Relaxed crystal structures

Ge(TeO3)2 (P21/c), relaxed in PBE:
{"group": "P2_1/c", "cell": {"a": 5.323, "b": 7.151, "c": 9.132, "beta": 124.47}, "sites": [["Ge", "2a", 0, 0, 0], ["Te", "4e", 0.3039, 0.159, 0.7856], ["O", "4e", 0.1868, 0.0833, 0.2393], ["O", "4e", 0.2715, 0.7119, 0.5839], ["O", "4e", 0.2903, 0.1512, 0.9923]]}

LiGeBO4 (I-4), relaxed in PBE:
{"group": "I-4", "cell": {"a": 4.552, "c": 6.989}, "sites": [["Ge", "2a", 0, 0, 0], ["B", "2c", 0, 0.5, 0.25], ["Li", "2b", 0, 0, 0.5], ["O", "8g", 0.1697, 0.2879, 0.1326]]}

Li2CaGeO4 (I-42m), relaxed in PBE:
{"group": "I-42m", "cell": {"a": 5.14, "c": 6.844}, "sites": [["Ge", "2a", 0, 0, 0], ["Ca", "2b", 0, 0, 0.5], ["Li", "4d", 0, 0.5, 0.25], ["O", "8i", 0.2045, 0.2045, 0.1447]]}

Li2BeGeO4 (Pc), relaxed in PBE:
{"group": "Pn", "cell": {"a": 6.236, "b": 5.115, "c": 4.847, "beta": 89.8}, "sites": [["Ge", "2a", 0, 0.8232, 0], ["Be", "2a", 0.2484, 0.322, 0.0008], ["Li", "2a", 0.7483, 0.341, 0.9917], ["Li", "2a", 0.497, 0.8205, 0.9934], ["O", "2a", 0.2283, 0.6337, 0.9023], ["O", "2a", 0.767, 0.6936, 0.8413], ["O", "2a", 0.0291, 0.1574, 0.9028], ["O", "2a", 0.4695, 0.194, 0.8663]]}

CaGe(BO3)2 (R-3), relaxed in PBE:
{"group": "R-3", "cell": {"a": 4.755, "c": 15.872}, "sites": [["Ge", "3a", 0, 0, 0], ["Ca", "3b", 0, 0, 0.5], ["B", "6c", 0, 0, 0.2668], ["O", "18f", 0.3109, 0.0452, 0.2623]]}

GeSi2O6 (I-42d), relaxed in PBE:
{"group": "I-42d", "cell": {"a": 5.019, "c": 22.488}, "sites": [["Ge", "4a", 0, 0, 0], ["Si", "8c", 0, 0, 0.3352], ["O", "16e", 0.2592, 0.1215, 0.0446], ["O", "8d", 0.6091, 0.25, 0.125]]}

GeO2 (I-42d), relaxed in PBE:
{"group": "I-42d", "cell": {"a": 5.149, "c": 7.586}, "sites": [["Ge", "4a", 0, 0, 0], ["O", "8d", 0.1472, 0.25, 0.125]]}

GeSi2O6 (C2/c), relaxed in PBE:
{"group": "I2/a", "cell": {"a": 8.976, "b": 5.063, "c": 11.111, "beta": 91.3}, "sites": [["Ge", "4e", 0.25, 0.9682, 0], ["Si", "8f", 0.0168, 0.2357, 0.1686], ["O", "8f", 0.9726, 0.0318, 0.2754], ["O", "8f", 0.1807, 0.1674, 0.1153], ["O", "8f", 0.8908, 0.2365, 0.0599]]}

La2MgGeO6 (R-3), relaxed in PBE:
{"group": "R-3", "cell": {"a": 5.581, "c": 13.437}, "sites": [["Ge", "3a", 0, 0, 0], ["Mg", "3b", 0, 0, 0.5], ["La", "6c", 0, 0, 0.249], ["O", "18f", 0.2246, 0.3182, 0.0814]]}

BaGe(BO3)2 (R-3), relaxed in PBE:
{"group": "R-3", "cell": {"a": 4.89, "c": 17.535}, "sites": [["Ge", "3a", 0, 0, 0], ["Ba", "3b", 0, 0, 0.5], ["B", "6c", 0, 0, 0.2748], ["O", "18f", 0.3123, 0.0737, 0.2691]]}

MgGe(BO3)2 (R-3), relaxed in PBE:
{"group": "R-3", "cell": {"a": 4.624, "c": 14.646}, "sites": [["Ge", "3a", 0, 0, 0], ["Mg", "3b", 0, 0, 0.5], ["B", "6c", 0, 0, 0.2587], ["O", "18f", 0.3095, 0.0211, 0.256]]}
